Relaxed structures: amorphous Ta52Bi35Ge13 oxide

A learned potential made each cell by melting and quenching, and DFT then relaxed it at 0 K.

A cell of the glass, with its volume free (Bi11Ge4O67Ta17), relaxed in r2SCAN+rVV10:
99
Lattice="11.2513 0 0 0 11.2513 0 0 0 11.2513" pbc="T T T"
O 2.823 1.878 0.089
O 8.513 0.825 0.429
O 1.206 4.552 0.49
Ta 2.987 5.701 0.602
O 3.163 9.366 0.575
O 10.754 1.891 0.728
O 7.182 5.692 0.657
Ta 8.911 7.022 0.808
Ta 3.501 0.137 0.879
O 5.5 0.826 1.01
O 4.385 6.912 1.214
O 5.768 3.475 1.297
O 10.29 8.277 1.334
Ta 7.085 1.715 1.514
O 1.737 0.064 1.638
Bi 10.146 11.095 1.56
Bi 1.286 2.725 1.685
O 9.606 5.473 1.693
O 1.994 7.116 1.7
O 3.283 4.306 1.952
O 7.743 7.796 2.135
Ta 3.514 8.393 2.238
O 8.604 2.876 2.443
O 4.202 10.291 2.525
O 7.735 0.331 2.735
O 3.553 1.6 2.661
Ta 4.586 3.116 2.826
Bi 6.38 6.308 2.804
Ta 9.533 4.266 3.205
O 0.079 3.969 3.251
O 5.052 7.981 3.334
O 6.254 2.341 3.375
Bi 0.326 7.469 3.392
Bi 6.241 9.989 3.579
O 2.251 8.624 3.729
O 10.684 9.327 3.751
O 8.489 5.834 3.966
Bi 2.258 0.294 4.103
O 10.725 0.741 4.127
O 4.275 3.985 4.455
Bi 7.842 1.499 4.881
O 5.906 0.305 5.07
O 9.022 3.769 5.129
O 3.787 10.278 5.18
Ta 10.528 10.541 5.244
O 6.443 6.17 5.286
O 2.48 1.984 5.439
O 8.492 10.64 5.395
O 3.808 7.378 5.634
O 0.851 7.535 5.578
O 6.441 8.801 5.58
Ge 3.093 3.566 5.732
O 1.191 10.192 5.693
Ta 8.202 5.323 5.874
Ta 2.542 8.795 5.967
O 1.952 4.817 6.09
Ge 5.497 7.397 6.12
O 9.824 8.801 6.375
Ge 4.927 10.964 6.545
O 9.633 6.204 6.671
O 10.594 0.118 7.012
O 7.236 1.724 6.981
O 7.035 4.313 6.992
Ta 7.922 9.596 6.989
O 4.215 3.813 7.127
Ta 11.072 7.551 7.226
O 4.599 1.282 7.327
O 3.694 9.8 7.412
Ta 5.894 2.819 7.599
O 7.74 7.776 7.644
O 1.887 8.013 7.633
O 6.279 10.373 7.561
O 5.227 7.197 7.848
Bi 2.683 5.605 7.961
O 0.354 5.996 8.298
O 8.708 10.23 8.519
O 10.954 8.819 8.714
Ta 10.529 11.019 8.875
O 1.147 0.155 9.131
O 1.669 3.926 9.083
Bi 2.707 1.595 9.166
Ta 6.759 7.405 9.216
O 9.751 1.409 9.33
O 5.863 2.97 9.435
O 6.774 5.54 9.391
Bi 3.618 9.04 9.487
Ta 0.321 4.983 10.029
O 5.58 8.536 10.125
O 10.133 3.838 10.212
O 3.794 11.113 10.166
O 2.086 6.383 10.293
O 8.207 7.729 10.428
O 10.565 6.557 10.69
Ge 9.401 2.28 10.808
Ta 6.268 4.373 10.828
O 4.419 4.938 10.774
Bi 0.44 8.435 10.812
O 10.52 10.315 10.809
O 7.766 3.007 11.181

A cell of the glass, with its volume free (Bi11Ge4O67Ta17), relaxed in r2SCAN+rVV10:
99
Lattice="11.3385 0 0 0 11.3385 0 0 0 11.3385" pbc="T T T"
O 4.741 5.435 0.051
O 10.576 10.556 0.288
Ta 1.108 0.181 0.392
O 4.645 2.447 0.388
Bi 10.619 4.486 0.457
Bi 7.528 2.49 0.791
Bi 6.021 9.663 0.844
O 1.718 9.836 1.219
O 2.354 1.346 1.258
O 8.637 4.445 1.292
O 10.793 6.583 1.272
Bi 6.911 5.863 1.365
Bi 3.41 6.709 1.402
O 4.66 11.014 1.545
O 9.527 1.57 1.804
Ta 9.716 10.923 1.931
Ta 4.103 1.434 1.969
O 6.224 3.99 1.998
O 7.826 10.681 1.952
O 0.179 3.503 2.221
O 0.223 0.3 2.529
O 6.179 1.59 2.741
O 5.137 6.476 2.691
O 3.674 8.482 2.846
O 10.226 9.192 2.798
O 8.422 7.144 2.9
Ta 10.609 7.216 3.027
Ta 10.988 2.097 3.217
O 4.028 2.944 3.188
O 1.071 7.588 3.189
O 6.224 9.085 3.257
Bi 1.97 9.661 3.273
O 3.393 0.403 3.689
O 10.341 5.449 3.777
Ta 5.851 3.368 3.894
O 9.376 0.251 3.951
Ge 7.524 8.118 4.03
Bi 7.041 11.281 4.018
O 7.536 4.31 4.165
O 1.227 2.173 4.32
Ta 4.704 7.653 4.343
O 9.836 2.818 4.555
Ge 9.184 4.418 4.595
Ge 2.549 1.211 5.005
O 6.454 7.136 5.023
O 8.306 9.352 4.964
O 4.941 4.479 5.087
O 3.36 6.661 5.065
O 10.486 7.669 5.15
Bi 10.329 10.106 5.175
O 6.14 1.986 5.285
Bi 2.834 4.53 5.29
O 4.486 9.184 5.512
O 1.656 0.083 5.997
O 3.479 2.326 6.059
O 9.245 5.105 6.227
Ta 10.179 6.657 6.67
O 9.307 10.795 6.894
O 4.548 0.154 6.971
Ta 5.379 1.929 7.111
O 2.605 4.758 7.376
Ta 4.302 9.562 7.391
O 6.558 3.5 7.462
O 0.417 6.218 7.47
O 8.985 7.781 7.553
O 9.218 2.85 7.924
O 2.57 9.773 7.915
O 4.603 7.747 7.971
Bi 2.18 0.572 8.114
O 6.777 0.95 8.072
O 11.29 0.632 8.343
Ta 9.863 10.606 8.627
O 4.431 2.464 8.724
O 0.396 3.529 8.833
Ta 7.852 3.853 8.757
Ta 1.549 5.126 8.871
O 8.304 5.685 8.935
O 5.391 9.997 8.941
O 4.989 5.171 8.977
O 10.906 9.096 8.966
O 8.058 9.69 9.129
Ta 10.461 2.188 9.332
Ta 8.199 7.617 9.337
Ge 6.775 11.016 9.278
O 2.625 6.645 9.616
Ta 4.549 6.858 9.649
O 9.113 0.667 9.655
O 0.113 5.963 10.014
O 6.492 7.458 10.008
O 6.615 3.49 10.233
Ta 4.498 3.691 10.244
O 2.642 4.058 10.161
O 1.901 11.074 10.171
O 9.145 3.251 10.356
O 9.3 7.723 10.781
Bi 0.186 7.962 10.755
O 6.642 0.085 10.948
O 0.09 1.721 10.947
O 4.289 7.998 11.324

A cell of the glass, with its volume free (Bi12Ge4O66Ta16), relaxed in r2SCAN+rVV10:
98
Lattice="11.3406 0 0 0 11.3406 0 0 0 11.3406" pbc="T T T"
Ge 6.217 4.213 0.031
O 2.25 5.745 0.208
Ta 0.292 5.912 0.2
O 0.058 0.999 0.281
O 2.72 8.763 0.419
Ge 1.014 9.196 0.357
O 8.545 2.947 0.554
O 0.098 7.715 0.765
O 6.216 0.242 0.947
Ta 4.43 1.231 0.938
O 3.301 2.814 0.873
O 0.552 3.961 0.912
O 8.71 0.141 0.976
Ta 4.494 9.197 0.996
Bi 3.547 4.903 1.671
O 3.853 10.866 1.74
O 6.576 4.298 1.763
O 4.478 7.483 1.89
O 0.844 10.002 1.899
Bi 10.812 0.438 2.138
O 6.137 9.308 2.25
O 9.443 4.8 2.547
Ta 8.093 3.417 2.597
Ta 7.412 10.749 2.553
O 0.458 5.75 2.73
O 7.412 1.562 2.783
O 1.076 2.175 2.849
O 9.864 2.459 2.808
Ta 11.277 3.786 2.764
O 7.246 6.826 2.778
Bi 9.342 7.122 2.777
O 8.858 9.666 2.886
O 4.51 1.919 3.014
Bi 2.108 8.361 3.286
Ta 5.713 7.578 3.534
O 2.726 4.163 4.009
O 4.863 6.003 4.141
O 0.144 7.943 4.211
O 4.174 8.839 4.222
Bi 2.691 2.065 4.298
O 7.634 3.737 4.409
O 6.87 10.913 4.355
Bi 6.083 1.718 4.714
O 0.011 4.173 4.667
O 1.898 9.941 4.708
O 9.673 6.368 4.782
Ta 0.328 6.082 4.876
O 2.246 6.525 4.859
O 6.652 8.202 5.05
O 4.318 0.455 5.158
Ge 3.631 5.219 5.157
Bi 10.87 9.898 5.248
Ta 3.639 10.175 5.637
O 0.002 0.755 5.737
O 4.725 3.683 5.687
Bi 8.904 4.461 6.037
O 8.904 9.543 6.066
Ta 7.09 9.562 6.331
O 9 2.292 6.735
O 0.238 5.927 6.79
O 4.962 9.484 6.772
O 6.825 0.104 6.918
O 7.183 5.414 6.947
O 3.837 5.615 6.868
O 2.641 10.883 7.115
O 0.075 3.264 7.184
O 0.307 9.349 7.207
Ta 10.805 1.48 7.305
Ta 5.447 4.41 7.416
O 6.547 2.781 7.503
Ta 7.777 1.337 8.012
O 7.121 8.701 7.968
O 9.453 0.345 8.1
Ta 0.144 4.799 8.372
Ta 1.336 10.233 8.461
O 0.794 0.774 8.59
O 9.469 4.913 8.619
O 5.566 6.131 8.625
Bi 7.567 6.693 8.736
O 4.476 3.866 8.898
O 1.851 4.253 8.952
Bi 4.733 10.426 9.029
O 2.891 9.333 9.093
Bi 3.453 5.765 9.396
O 7.077 0.372 9.648
O 8.402 2.387 9.637
O 0.409 6.273 9.71
O 10.882 3.389 9.844
O 0.478 9.78 10.172
Ge 9.159 3.985 10.288
O 7.434 4.766 10.266
O 3.825 0.582 10.645
Bi 1.323 2.385 10.697
O 5.322 9.15 10.692
Ta 7.634 1.287 11.235
O 5.926 2.438 11.328
O 4.799 5.21 11.252
O 9.815 5.371 11.311

A cell of the glass, with its volume free (Bi11Ge5O69Ta17), relaxed in r2SCAN+rVV10:
102
Lattice="11.5646 0 0 0 11.5646 0 0 0 11.5646" pbc="T T T"
Ta 8.037 10.18 0.081
Ta 1.755 2.926 0.162
O 7.955 6.162 0.215
Bi 7.861 2.17 0.252
Ta 5.156 7.886 0.371
O 6.97 8.661 0.45
O 11.53 2.452 0.462
Bi 3.301 11.001 0.613
O 2.349 4.656 0.705
O 2.833 1.592 0.816
Ta 9.726 6.115 0.883
O 9.371 4.135 0.997
O 7.111 0.06 1.138
O 4.806 6.36 1.303
O 1.828 7.441 1.437
Bi 10.895 0.025 1.51
O 11.485 5.265 1.519
O 9.39 9.831 1.526
Bi 4.979 4.197 1.683
O 4.855 9.194 1.81
O 6.582 2.371 2.183
Ta 10.69 3.344 2.205
Ta 1.717 5.801 2.228
O 9.718 1.723 2.283
O 9.544 7.218 2.378
O 2.316 10.584 2.445
O 1.032 3.082 2.789
O 4.467 0.318 2.878
Ta 6.277 0.602 2.936
O 3.222 4.886 3.111
O 6.391 4.885 3.151
Ta 9.944 9.029 3.29
O 6.657 7.729 3.399
Ge 5.654 9.159 3.387
O 0.114 8.22 3.514
O 6.909 10.399 3.491
O 10.601 10.759 3.549
O 9.989 4.167 3.742
O 0.851 5.38 3.957
O 2.691 7.246 4.016
Ta 3.039 11.032 4.125
Ge 6.564 6.239 4.29
O 3.696 2.63 4.414
Ta 2.11 3.645 4.363
O 1.48 0.537 4.492
Bi 7.633 3.392 4.454
O 4.341 9.527 4.458
O 6.46 1.292 4.671
Ge 1.385 8.239 4.708
Bi 10.385 5.993 4.905
O 9.067 8.747 4.851
O 7.997 5.617 5.064
O 10.459 1.808 5.231
O 1.928 9.782 5.268
Ge 3.526 6.447 5.417
O 5.242 6.487 5.395
O 4.008 0.344 5.683
O 5.915 3.671 5.685
O 1.238 2.756 5.766
O 2.745 4.925 5.801
Ta 4.836 2.167 6.002
O 0.583 7.395 6.038
Ta 0.379 0.706 6.056
Bi 8.524 10.466 6.354
Ge 10.3 3.025 6.478
O 10.841 4.676 6.541
O 10.73 10.951 6.597
O 8.538 3.05 6.721
O 3.111 7.546 6.716
O 6.311 10.347 7.341
O 1.685 0.315 7.389
O 6.178 1.564 7.439
O 3.745 2.781 7.351
Bi 3.287 10.442 7.438
O 11.226 2.062 7.68
O 8.887 8.906 7.748
Ta 1.484 7.376 7.815
Bi 1.84 3.65 7.871
O 8.401 0.435 8.172
Ta 7.594 2.61 8.411
O 11.232 7.562 8.524
O 1.917 5.838 8.691
O 2.016 8.921 8.744
Ta 6.161 11.514 8.741
O 6.901 4.293 8.789
O 4.324 11.428 9.086
O 8.339 6.497 9.221
Ta 9.53 7.942 9.193
Bi 10.222 0.665 9.261
O 9.165 2.589 9.507
O 6.696 1.654 9.905
O 1.957 2.839 9.926
O 6.881 10.52 10.175
Ta 6.942 5.575 10.268
O 5.611 6.844 10.273
O 9.356 9.398 10.396
O 10.423 7.031 11.017
Bi 1.461 8.36 10.999
O 3.637 8.635 11.121
O 9.311 0.308 11.331
O 6.358 4.143 11.417
O 1.334 10.411 11.469

A cell of the glass, with its volume free (Bi11Ge4O67Ta17), relaxed in r2SCAN+rVV10:
99
Lattice="11.3528 0 0 0 11.3528 0 0 0 11.3528" pbc="T T T"
O 4.658 4.384 0.144
Bi 5.013 7.425 0.113
O 6.45 9.006 0.381
O 7.689 4.148 0.712
O 10.014 6.921 0.686
O 3.83 0.535 0.91
O 8.829 10.059 1.124
Bi 5.42 1.887 1.169
Ge 10.648 9.945 1.174
Ta 2.024 0.266 1.273
O 2.112 9.734 1.31
O 11.247 0.189 1.436
O 10.798 3.456 1.435
O 6.605 0.177 1.567
Ta 1.451 4.06 1.812
O 6.28 6.499 1.848
O 1.666 2.143 1.858
O 1.064 6.086 1.898
Ta 10.836 6.882 2.344
O 3.223 4.256 2.487
O 4.123 7.986 2.497
O 11.107 8.815 2.453
Bi 7.357 4.902 2.881
Ta 7.633 10.813 2.944
O 9.698 5.509 3.059
Bi 10.873 1.863 3.153
O 8.702 0.977 3.285
O 1.903 11.298 3.329
O 5.792 3.248 3.447
Bi 2.308 9.098 3.362
Ta 5.598 7.407 3.467
O 0.587 4.027 3.588
O 6.283 9.341 3.604
O 8.852 9.589 3.911
O 5.292 5.633 4.14
O 7.578 7.09 4.105
Ta 4.102 3.968 4.17
O 3.436 2.245 4.433
O 6.635 0.166 4.53
O 11.333 6.832 4.474
O 3.944 10.335 4.604
O 9.744 3.211 4.727
Ta 10.705 5.017 4.784
O 2.654 5.302 4.859
Ge 8.318 8.365 5.049
O 0.487 1.6 5.277
Bi 7.766 1.987 5.273
O 4.973 7.957 5.274
Bi 2.413 0.587 5.382
Ta 5.593 10.059 5.414
O 1.052 9.584 5.485
O 9.141 5.474 5.852
O 9.658 8.166 6.127
O 7.072 8.858 6.245
O 4.093 4.069 6.284
O 0.435 4.303 6.289
Ta 0.153 8.336 6.439
O 9.338 1.104 6.499
Ta 10.756 2.422 6.661
Ta 2.338 5.329 6.691
O 1.201 6.838 6.961
O 6.236 11.281 7.042
O 6.614 2.972 7.062
Ta 5.378 7.462 7.145
O 4.662 9.448 7.12
O 6.718 6.122 7.2
O 3.811 6.524 7.306
Ge 4.951 3.199 7.535
O 9.344 3.489 7.516
Ta 8.403 5.184 7.6
O 4.018 1.703 7.76
O 0.234 1.913 8.19
O 11.345 9.08 8.153
O 1.958 11.281 8.178
O 2.339 4.332 8.343
O 9.521 6.207 8.551
Ta 5.885 10.224 8.562
O 5.849 8.318 8.867
Bi 7.916 1.834 9.031
O 4.966 4.205 8.99
O 7.746 4.128 9.241
Bi 0.061 11.208 9.202
Ta 3.161 0.881 9.311
O 4.566 10.985 9.639
O 7.423 10.685 9.699
O 8.815 8.441 9.928
Bi 10.706 7.569 9.968
Ta 3.134 4.533 10.096
O 3.344 6.343 10.149
O 3.273 2.465 10.244
O 6.468 6.231 10.429
O 9.454 1.993 10.483
O 6.328 2.262 10.507
Ta 6.334 4.405 10.596
O 1.644 0.419 10.656
O 11.155 9.522 10.918
Ge 7.907 9.464 10.972
Bi 9.76 3.971 11.061
O 1.611 4.37 11.271

A cell of the glass, with its volume free (Bi11Ge4O67Ta17), relaxed in r2SCAN+rVV10:
99
Lattice="11.378 0 0 0 11.378 0 0 0 11.378" pbc="T T T"
Bi 10.674 9.806 0.119
Bi 7.098 9.956 0.327
O 4.905 2.714 0.719
O 2.524 2.828 0.686
O 8.758 3.072 1.055
O 6.869 0.758 1.173
Ta 0.864 1.712 1.246
O 11.063 0.218 1.279
O 4.327 0.258 1.284
O 4.087 5.314 1.341
O 2.008 6.815 1.299
O 10.902 4.861 1.406
Ta 0.089 6.762 1.563
O 8.833 10.155 1.61
Ta 8.632 4.916 1.858
O 10.981 8.576 1.931
O 9.303 6.701 1.989
Bi 8.981 1.075 2.145
Ta 3.764 3.613 2.1
O 6.746 8.738 2.185
Ge 5.64 0.917 2.479
O 6.935 5.045 2.645
O 2.036 1.117 2.742
O 11.156 2.459 2.725
Bi 2.634 10.387 2.713
O 2.018 3.994 2.917
O 4.562 2.145 3.207
Bi 8.919 8.543 3.167
O 4.069 8.21 3.264
Ta 0.027 4.225 3.442
O 5.342 10.76 3.366
O 9.489 4.359 3.534
O 0.373 6.207 3.46
O 7.116 1.38 3.647
O 0.603 10.343 3.567
O 4.475 4.647 3.692
Ta 5.74 8.961 3.833
Bi 2.903 6.448 3.886
O 9.385 0.267 4.316
O 6.804 7.282 4.262
Ta 6.07 5.539 4.374
O 3.039 10.923 4.718
O 7.373 9.865 4.77
Bi 2.731 1.564 4.91
Ta 10.971 10.832 4.959
Ta 7.389 0.292 5.23
O 10.194 9.08 5.194
O 0.473 3.989 5.273
O 4.579 6.419 5.372
O 0.562 1.062 5.653
O 6.957 4.615 5.65
O 2.353 7.757 5.807
O 5.17 8.983 5.77
O 5.786 0.745 6.039
Ta 4.023 7.925 6.736
Bi 0.229 8.113 6.661
O 0.417 10.296 6.746
O 8.45 0.75 6.757
O 9.683 4.375 6.946
Ge 0.028 4.103 7
Bi 7.91 3.32 7.134
O 2.796 1.004 7.216
O 0.733 5.644 7.533
Ta 0.864 0.726 7.636
O 0.672 2.689 7.803
Bi 4.681 0.2 8.007
O 4.653 6.608 7.963
O 3.672 9.282 8.025
O 8.412 9.773 8.398
O 10.488 0.609 8.502
O 6.567 4.379 8.616
O 7.228 7.184 8.648
O 10.148 7.489 8.561
Ta 8.654 0.26 8.801
O 1.386 8.081 8.797
O 6.847 1.053 8.942
Ge 5.957 6.014 8.959
O 1.493 10.911 8.989
Ge 8.612 8.143 9.152
O 8.815 2.674 9.406
Ta 0.43 6.425 9.365
O 4.47 2.004 9.593
O 10.806 4.797 9.604
Ta 2.524 9.522 9.808
O 2.113 5.753 10.112
O 3.896 10.916 10.151
Bi 6.429 2.785 10.318
O 5.14 5.733 10.479
O 8.727 11.34 10.646
Ta 9.758 3.678 10.693
O 3.755 8.127 10.71
O 8.564 8.453 10.862
O 11.186 7.058 11.045
Ta 3.641 1.283 11.218
O 8.577 5.133 11.245
O 1.875 0.63 11.338
O 11.184 2.593 11.271
Ta 3.431 6.399 11.26
O 1.524 9.397 11.34
